Relaxed structures: amorphous Ge41As20Te39

A learned potential made each cell by melting and quenching, and DFT then relaxed it at 0 K.

A cell of the glass, with its volume free (20 As, 41 Ge and 39 Te atoms), relaxed in r2SCAN+rVV10:
100
Lattice="14.3159 0 0 0 14.3159 0 0 0 14.3159" pbc="T T T"
Ge 0.472 7.276 0.044
As 7.138 13.972 0.164
Te 4.513 2.77 0.288
Te 7.899 9.07 0.313
Ge 1.251 13.663 0.407
Te 13.152 12.442 0.484
As 1.064 4.964 0.594
As 9.626 5.085 0.939
Ge 3.54 12.628 1.166
As 7.9 3.354 1.378
Ge 3.323 4.781 1.563
Te 0.193 1.528 1.674
Te 4.487 7.144 1.674
Ge 12.707 9.964 1.726
Te 8.962 12.807 1.678
As 0.674 8.858 1.84
Ge 10.662 0.514 1.923
Ge 4.24 0.711 2.012
Ge 8.412 7.127 2.049
Te 5.69 10.878 2.53
As 11.066 3.986 2.692
As 0.317 5.074 2.947
Ge 12.841 13.822 2.885
As 9.36 2.264 3.126
Te 10.861 7.766 3.12
Te 1.874 11.925 3.138
Ge 2.331 1.651 3.244
As 2.528 4.085 3.801
As 0.695 7.39 3.817
Te 6.023 0.78 3.918
Ge 3.162 7.845 3.908
Ge 6.795 7.561 4.128
Ge 3.688 10.333 4.117
Ge 11.713 11.442 4.166
Ge 10.363 5.507 4.472
Ge 6.856 12.096 4.676
Ge 4.997 4.449 4.95
Ge 10.372 9.481 5.095
Te 13.775 9.997 5.2
As 2.181 0.411 5.317
Te 13.261 2.217 5.573
Te 7.973 5.574 5.591
Te 10.617 13.579 5.613
Te 7.84 9.579 5.684
Te 12.422 5.983 6.048
Te 4.38 6.867 6.084
Ge 4.578 0.237 6.153
Ge 1.588 2.656 6.223
Te 4.614 11.487 6.293
Ge 12.751 0.029 6.864
Te 0.491 12.77 7.131
Te 5.096 2.946 7.221
Ge 11.121 8.527 7.316
As 13.584 8.869 7.555
Ge 12.321 3.916 7.741
Te 9.792 3.175 7.849
Te 10.527 11.154 8.179
Te 1.647 5.517 8.326
Te 8.217 14.189 8.53
Ge 13.234 11.107 8.575
Te 1.552 1.59 8.76
As 9.455 7.269 8.751
Ge 3.279 3.59 9.079
Te 2.559 9.288 9.102
Ge 11.027 5.445 9.35
Te 5.949 5.994 9.375
Te 6.945 10.613 9.433
Te 12.32 0.336 9.496
Ge 13.606 2.672 9.569
Te 4.443 14.073 9.683
Ge 9.819 1.515 10.017
Ge 4.221 7.7 10.47
Ge 9.377 10.487 10.464
As 13.417 7.291 10.637
Ge 6.823 14.294 10.732
Ge 0.962 5.742 10.818
Ge 2.673 12.178 10.835
As 9.857 8.133 11.064
Ge 0.762 9.041 11.062
Te 13.673 11.237 11.153
As 7.598 2.309 11.419
Ge 5.893 4.228 11.422
Ge 5.742 9.407 11.406
As 3.574 3.455 11.535
Te 9.976 4.672 11.596
Te 10.021 12.534 11.975
Te 14.143 3.618 12.055
Te 1.451 0.07 12.177
Ge 4.032 1.002 12.159
As 2.935 6.503 12.214
Ge 7.609 7.949 12.295
As 7.412 12.556 12.472
Te 4.412 11.303 12.818
Ge 12.756 6.987 13.033
As 2.094 8.613 13.087
Te 6.619 5.744 13.439
Ge 11.863 4.635 13.494
Te 10.857 1.27 13.718
Ge 8.289 1.787 13.778
Te 11.492 9.09 13.812

A cell of the glass, with its volume free (20 As, 41 Ge and 39 Te atoms), relaxed in r2SCAN+rVV10:
100
Lattice="14.385 0 0 0 14.385 0 0 0 14.385" pbc="T T T"
Te 5.913 11.146 0.12
Ge 9.147 3.498 0.493
As 14.186 0.388 0.796
As 13.52 4.207 0.849
Ge 6.017 5.51 0.754
Te 8.558 6.088 0.894
As 10.801 14.156 1.133
As 8.295 14.315 1.115
Ge 2.13 1.022 1.294
Te 9.773 10.271 1.548
As 5.402 3.266 1.638
Ge 7.792 11.974 1.695
Ge 11.287 3.587 1.819
Te 1.981 8.04 2.061
Ge 0.082 9.902 2.177
Ge 11.672 12.067 2.285
Ge 0.269 12.419 2.625
Ge 7.668 3.056 2.685
Ge 4.4 9.789 2.771
Ge 13.692 6.545 2.936
Te 5.459 7.221 2.933
Te 3.078 13.401 2.851
As 3.658 4.356 3.038
As 1.754 2.739 3.055
Te 11.594 1.242 3.159
As 7.375 0.628 3.28
Te 11.343 5.214 3.862
Ge 7.964 6.905 4.005
Te 12.825 8.928 3.958
Te 6.664 11.466 4.046
Ge 8.929 10.003 4.468
Ge 9.417 0.311 4.559
Ge 2.45 0.918 4.593
Te 10.577 12.354 4.892
Te 7.448 4.333 5.041
Te 0.895 5.784 4.998
As 14.191 12.137 5.077
Ge 4.818 3.91 5.18
Te 3.166 9.12 5.206
Ge 13.416 3.946 5.399
Te 0.287 0.155 5.937
Te 4.554 1.477 6.058
Ge 1.767 11.183 6.207
Te 7.193 8.324 6.356
Ge 5.157 10.453 6.534
Te 8.935 1.3 6.901
Te 10.285 6.977 6.878
Te 3.574 12.803 6.971
Te 4.33 5.668 7.114
Ge 12.377 5.384 7.206
Ge 12.494 10.689 7.408
Te 1.116 2.943 8.112
Ge 1.966 7.457 8.142
As 8.291 11.683 8.078
Te 0.641 10.325 8.429
Ge 9.762 13.693 8.372
Te 12.274 13.162 8.63
Te 11.668 3.361 8.858
Ge 6.474 7.106 8.949
Te 4.29 9.278 8.886
Ge 3.183 4.236 9.004
Te 8.025 4.64 9.145
Te 13.748 6.591 9.082
As 6.487 13.026 9.167
Ge 10.368 7.342 9.498
Te 4.803 2.359 9.897
Te 11.733 9.596 9.949
Ge 9.309 10.662 10.106
Ge 14.073 4.036 10.172
Ge 10.339 4.993 10.44
As 2.454 6.106 10.407
Ge 3.509 11.288 10.42
As 2.98 13.72 10.44
Ge 8.355 14.16 10.377
Te 8.214 8.364 10.82
Te 0.52 14.324 11.042
Ge 4.794 6.612 11.093
As 5.903 11.518 11.07
Ge 6.633 3.708 11.241
Te 9.292 12.374 12.043
Te 8.113 1.709 12.148
Ge 1.68 2.673 12.174
Te 11.859 1.847 12.294
As 0.598 8.545 12.363
Ge 2.483 10.174 12.37
Ge 10.755 4.226 12.825
Ge 3.591 13.673 12.832
As 5.015 4.84 12.913
As 5.986 13.197 12.903
As 12.916 5.54 13.224
Te 4.349 8.354 13.158
Te 12.551 11.616 13.36
Ge 0.305 13.113 13.427
As 3.484 1.562 13.719
Ge 14.04 2.345 13.667
Ge 2.037 7.289 13.911
Te 2.353 4.74 14.13
Te 11.601 7.646 14.137
As 2.345 11.932 14.109
Ge 13.596 9.377 14.239

A cell of the glass, with its volume free (20 As, 41 Ge and 39 Te atoms), relaxed in r2SCAN+rVV10:
100
Lattice="14.3188 0 0 0 14.3188 0 0 0 14.3188" pbc="T T T"
As 3.163 4.459 0.144
As 7.891 13.653 0.236
Te 9.407 9.393 0.326
Te 3.579 13.48 0.289
Ge 5.76 0.496 0.583
Ge 9.185 5.903 0.728
Te 13.855 13.053 0.832
Ge 9.252 1.261 1.038
Ge 13.905 7.088 1.086
Ge 7.156 8.491 1.292
Te 1.378 3.02 1.408
Ge 4.88 3.847 1.849
Ge 7.162 4.875 1.762
Ge 14.083 10.619 1.766
Te 5.71 10.545 1.915
Te 11.023 4.28 1.961
As 1.799 6.629 2.098
Ge 10.113 11.233 2.13
Ge 7.78 12.101 2.217
As 10.767 0.207 2.733
As 12.721 1.773 2.69
As 7.793 2.531 2.675
Te 11.887 7.559 2.72
Te 2.195 10.686 2.677
As 5.538 1.595 2.781
Ge 14.132 14.137 3.193
Te 7.287 6.991 3.465
Ge 1.228 4.639 3.6
Ge 12.516 10.116 3.695
Ge 1.781 8.392 3.815
Te 2.241 0.196 3.98
Te 4.02 4.973 4.069
Ge 9.39 1.541 4.341
Te 7.043 13.437 4.325
Ge 10.419 3.75 4.471
Te 9.61 10.195 4.759
Ge 13.013 6.374 4.997
Ge 5.177 11.495 5.052
Te 12.892 2.911 5.203
As 14.086 8.636 5.208
Te 13.395 12.507 5.176
Ge 5.946 3.598 5.53
Te 3.56 8.281 5.75
As 9.209 5.388 5.838
Ge 1.821 2.044 5.915
Ge 10.804 12.381 5.937
As 10.852 7.249 6.159
Ge 7.297 10.587 6.193
Te 4.453 1.553 6.548
Te 8.458 1.458 6.831
Ge 1.312 8.388 7.184
Ge 12.497 1.16 7.345
Te 6.999 8.177 7.267
Te 4.466 12.72 7.397
Te 1.125 5.762 7.635
Te 0.741 0.232 7.706
Te 11.934 10.657 7.774
Te 5.661 5.009 7.928
Ge 10.118 13.947 7.933
As 10.049 4.389 7.952
As 1.479 10.721 8.071
Te 7.902 12.02 8.412
As 10.934 6.637 8.57
As 3.836 10.455 8.609
Ge 4.605 2.614 9.101
Ge 8.847 7.967 9.088
Ge 7.894 4.259 9.193
Ge 9.71 10.296 9.211
Te 12.811 2.855 9.536
Ge 13.523 5.598 9.555
Te 7.201 1.776 9.66
Ge 1.135 2.106 9.694
Ge 12.572 12.517 9.818
Te 3.741 7.296 10.191
Ge 0.235 10.903 10.258
Te 13.647 8.436 10.448
Te 4.478 14.024 10.562
Ge 3.747 11.486 10.865
As 7.431 5.164 11.428
As 8.036 7.547 11.399
Te 10.525 0.541 11.473
Te 10.652 11.192 11.499
Ge 1.552 7.661 11.627
Te 0.602 0.419 11.789
Ge 5.685 8.207 11.755
Ge 8.527 13.135 11.812
Te 0.898 5.107 11.968
Te 11.299 6.175 12.009
Te 5.905 10.742 12.121
As 1.684 11.319 12.237
Ge 3.042 0.657 12.548
As 3.799 3.043 12.493
Ge 9.352 4.658 12.905
Te 6.21 2.359 13.16
Ge 10.19 2.363 13.288
As 1.97 9.177 13.522
Te 12.765 2.634 13.642
Ge 13.158 5.292 13.686
Te 5.519 7.018 14.117
As 13.866 9.192 14.064

A cell of the glass, with its volume free (20 As, 41 Ge and 39 Te atoms), relaxed in r2SCAN+rVV10:
100
Lattice="14.2955 0 0 0 14.2955 0 0 0 14.2955" pbc="T T T"
Ge 3.404 8.072 0.077
Ge 11.359 13.808 0.399
Te 7.41 2.027 0.515
Te 3.246 3.433 0.506
Ge 9.2 11.212 0.788
Te 11.39 8.072 0.971
Ge 13.263 10.155 0.982
Ge 0.851 12.328 1.095
Ge 3.476 1.057 1.504
Te 11.741 1.697 1.718
Ge 5.217 4.633 1.685
Te 9.743 5.258 1.732
Te 3.205 11.446 1.831
Te 0.212 4.336 1.878
Te 6.862 11.588 1.947
Te 0.978 0.536 1.985
Ge 9.313 2.728 2.167
Te 11.397 11.895 2.236
Ge 6.952 14.268 2.288
Te 3.918 6.917 2.489
Ge 1.013 6.802 2.738
Ge 12.215 5.114 2.846
As 12.558 7.512 3.328
As 4.906 0.754 3.486
As 5.744 3.1 3.672
Te 8.626 0 4.263
Te 9.266 9.403 4.412
Ge 8.342 2.637 4.508
Te 0.38 10.15 4.599
Te 11.964 3.692 5.019
Te 6.866 6.302 5.045
Ge 10.794 7.347 5.054
Te 5.278 10.356 5.095
Ge 9.671 5.053 5.284
Te 13.634 0.053 5.407
Ge 4.211 3.864 5.545
Te 1.013 5.993 5.501
Te 2.1 2.263 5.657
Ge 3.732 6.431 5.773
Ge 7.183 8.796 5.873
Te 10.755 11.774 6.077
Ge 0.493 12.142 6.304
Ge 0.412 8.35 6.521
Te 3.004 12.787 6.663
As 6.025 2.845 6.89
As 12.252 7.897 7.027
Te 6.994 12.957 7.285
Ge 11.84 13.917 7.304
Ge 3.83 10.344 7.354
Ge 6.857 5.139 7.466
Te 9.94 1.492 7.569
Te 9.431 5.063 7.903
Ge 11.436 10.076 7.888
Ge 2.147 2.271 8.272
As 7.24 8.785 8.313
Te 3.291 6.545 8.525
Ge 1.845 8.983 8.59
Ge 5.979 10.926 8.629
Te 13.772 11.184 8.665
Ge 4.565 2.435 8.813
As 12.832 3.127 8.977
As 0.75 4.161 9.038
Ge 12.122 6.244 9.007
Ge 8.492 14.158 9.076
As 1.311 0.097 9.227
Ge 13.169 0.642 9.198
Ge 9.408 9.516 9.307
Ge 5.797 6.244 9.454
As 10.267 12.616 9.819
As 4.977 0.291 9.98
Te 13.944 7.906 10.276
As 7.41 3.304 10.478
As 5.096 4.032 10.551
Te 10.32 7.517 10.747
As 7.175 0.859 10.982
Ge 11.697 14.154 11.061
Te 6.397 11.357 11.205
Ge 9.018 11.04 11.268
Ge 12.581 3.146 11.411
As 1.638 4.196 11.388
Ge 7.739 6.758 11.374
As 1.652 0.738 11.592
Te 2.582 10.854 11.806
As 4 1.499 11.95
Te 10.412 1.895 12.041
Ge 0.248 6.171 12.155
As 8.121 4.519 12.55
Te 4.109 6.287 12.601
As 0.338 2.565 12.684
Te 12.538 10.751 12.709
Te 12.185 5.264 12.85
As 13.055 13.3 12.938
Ge 1.855 12.947 13.15
Ge 9.906 9.508 13.291
Te 9.069 13.361 13.589
Te 7.375 8.061 13.795
Te 4.42 13.844 13.8
Ge 6.318 5.591 13.896
Ge 4.365 10.37 13.86
Te 0.77 7.836 14.157

A cell of the glass, with its volume free (20 As, 41 Ge and 39 Te atoms), relaxed in r2SCAN+rVV10:
100
Lattice="14.3667 0 0 0 14.3667 0 0 0 14.3667" pbc="T T T"
Ge 7.641 1.553 0.228
As 6.759 7.786 0.181
Ge 6.633 12.011 0.214
Te 4.891 0.756 0.347
Ge 1.279 9.966 0.264
Ge 12.722 7.097 0.509
Ge 5.151 5.039 0.729
Ge 9.378 4.798 0.972
Ge 3.607 3.015 1.165
Te 2.492 12.078 1.187
As 13.918 9.011 1.8
As 11.284 14.096 1.824
Ge 12.5 1.887 1.95
Te 7.167 3.702 1.977
As 12.961 11.288 1.971
Te 9.77 9.879 2.166
Ge 8.974 0.656 2.318
Ge 7.521 8.552 2.386
Ge 3.289 8.604 2.495
Te 0.615 1.471 2.577
Te 0.528 5.718 2.973
Te 10.729 5.66 2.99
Te 5.478 10.196 3.11
Te 4.665 6.261 3.294
Ge 4.354 2.274 3.671
Ge 11.415 3.252 3.692
As 0.113 12.296 3.748
Te 7.888 13.001 3.679
Ge 13.318 7.684 3.987
Te 3.387 14.167 4.078
As 9.302 2.182 4.31
As 7.631 7.152 4.501
Te 12.259 11.221 4.505
Ge 2.458 5.809 4.696
Te 1.972 10.673 4.695
Ge 0.674 2.128 5.149
Ge 5.796 13.717 5.122
As 2.777 3.403 5.282
Te 9.864 8.257 5.392
Ge 6.212 8.995 5.415
Ge 12.987 3.484 5.59
Ge 0.451 8.805 5.712
Te 10.421 0.397 5.906
Te 6.167 1.889 5.859
Ge 0.947 14.192 6.265
Te 13.103 5.876 6.7
As 9.394 11.504 6.719
As 2.099 7.21 6.756
Ge 4.272 8.405 6.893
Te 8.985 4.51 7.125
Ge 5.703 12.076 7.07
Ge 10.574 6.53 7.214
As 7.35 10.274 7.229
Ge 11.97 2.014 7.271
Ge 4.008 2.823 7.432
Te 13.559 10.079 7.77
Te 2.97 0.398 8.004
Ge 10.867 10.069 8.178
Te 3.781 10.627 8.234
Te 5.561 6.587 8.296
Te 13.51 0.315 8.594
Ge 9.139 13.216 8.588
Te 6.54 13.922 8.698
Ge 10.596 3.291 8.81
Te 1.419 4.139 8.874
As 9.861 7.986 9.055
Ge 1.275 1.626 9.713
Te 2.197 8.286 9.836
Te 5.396 3.177 9.979
Te 9.197 1.839 10.433
Te 11.996 4.782 10.493
Ge 8.33 11.672 10.482
As 4.326 6.978 10.61
Ge 3.332 4.669 10.661
Te 11.096 11.06 10.69
Ge 11.499 8.326 10.931
Te 7.064 9.447 11.045
Ge 14.065 8.58 11.087
Ge 0.711 12.91 11.435
Te 3.41 12.318 11.488
As 8.149 5.681 11.636
Ge 9.887 3.938 11.837
Ge 4.67 0.498 11.883
Ge 2.248 1.378 12.09
Te 7.5 13.291 12.419
As 12.958 1.253 12.614
Te 6.344 4.042 12.593
Te 13.964 10.804 12.779
Te 0.045 6.685 12.877
Te 2.237 3.814 12.991
As 10.775 7.996 13.358
As 0.638 0.126 13.459
Ge 7.533 9.918 13.569
Te 11.229 13.9 13.573
Ge 8.769 6.621 13.814
Ge 4.3 11.282 13.796
Te 3.481 8.655 13.881
As 10.247 2.926 14.04
As 9.964 10.225 13.961
As 12.707 3.138 14.21

A cell of the glass, with its volume free (20 As, 41 Ge and 39 Te atoms), relaxed in r2SCAN+rVV10:
100
Lattice="14.3048 0 0 0 14.3048 0 0 0 14.3048" pbc="T T T"
As 12.309 5.108 0.194
Ge 8.142 4.895 0.633
Te 10.387 8.115 0.736
Ge 12.326 1.255 0.819
As 4.787 1.654 0.935
Ge 9.748 10.698 0.898
Te 0.468 0.429 1.135
Ge 11.917 11.817 1.073
Ge 7.795 7.333 1.281
Ge 6.969 2.803 1.49
As 11.419 3.392 1.674
Ge 3.069 6.345 1.715
Te 1.082 4.679 1.997
Te 6.352 12.468 1.977
Te 10.884 13.951 2.265
Te 2.98 8.878 2.477
Te 5.39 5.667 2.763
Ge 13.354 10.883 2.88
Ge 8.56 11.3 3.003
Te 2.801 12.267 3.167
Ge 0.353 12.993 3.167
Te 7.624 8.845 3.512
Ge 10.562 7.999 3.555
As 7.554 2.066 3.792
Te 9.753 5.396 3.777
Te 13.413 7.005 3.789
Ge 0.678 9.244 4.019
Ge 6.295 14.185 3.999
Te 3.287 2.33 4.272
Te 13.383 2.327 4.299
Ge 4.917 7.886 4.433
Te 11.643 10.847 4.974
Ge 5.687 2.902 5.239
Ge 13.976 14.237 5.205
Ge 3.97 13.893 5.255
Te 8.242 12.99 5.582
Te 5.215 11.04 5.881
As 10.817 2.605 6.025
Te 3.08 5.95 6.075
Ge 9.253 5.742 6.307
Ge 13.628 6.162 6.293
Ge 12.095 13.038 6.347
Ge 14.242 3.643 6.496
Ge 10.134 0.28 6.62
Ge 5.446 4.99 6.735
Te 7.004 7.12 6.738
Ge 2.245 2.608 6.787
Te 1.342 9.944 6.751
Te 1.351 0.073 7.163
Te 5.701 1.083 7.18
Te 8.585 3.502 7.453
As 11.447 6.231 7.479
Ge 6.593 12.484 7.734
Ge 3.876 9.743 7.828
As 12.525 2.447 7.872
Ge 0.53 7.69 7.931
Ge 2.645 6.608 8.715
Ge 10.992 8.34 8.732
Te 8.303 10.391 8.66
Ge 3.843 2.123 8.842
Te 12.401 12.016 8.751
Te 9.252 0.425 9.085
Ge 11.607 4.35 9.113
Te 5.34 4.309 9.229
Te 3.682 12.108 9.31
Te 1.464 4.345 9.63
As 13.391 8.73 9.631
Ge 9.939 12.315 9.657
Ge 9.364 4.179 10.144
Te 5.007 7.94 10.238
As 1.385 11.03 10.278
Te 9.429 6.836 10.397
Ge 13.458 4.889 10.693
Ge 6.674 9.888 10.741
Te 1.136 0.836 10.788
Te 5.681 1.026 11.218
As 5.439 11.942 11.307
Te 13.68 7.23 11.754
Te 11.564 10.203 11.944
As 2.362 9.512 11.981
Ge 0.878 12.797 11.951
As 10.173 12.404 12.089
Ge 3.281 0.6 12.209
Te 12.194 1.481 12.51
Te 6.899 4.811 12.595
As 8.165 9.205 12.556
Ge 5.413 6.897 12.678
Ge 13.598 3.676 12.869
As 4.075 10.963 13.082
As 3.915 2.752 13.188
Ge 13.311 11.707 13.254
Te 2.818 6.353 13.372
As 8.264 11.541 13.386
As 2.687 12.949 13.65
As 6.107 14.284 13.846
Ge 1.698 3.721 13.941
As 10.226 3.902 13.856
Te 8.358 1.239 14.119
As 6.299 8.707 14.134
Te 0.696 9.893 14.122
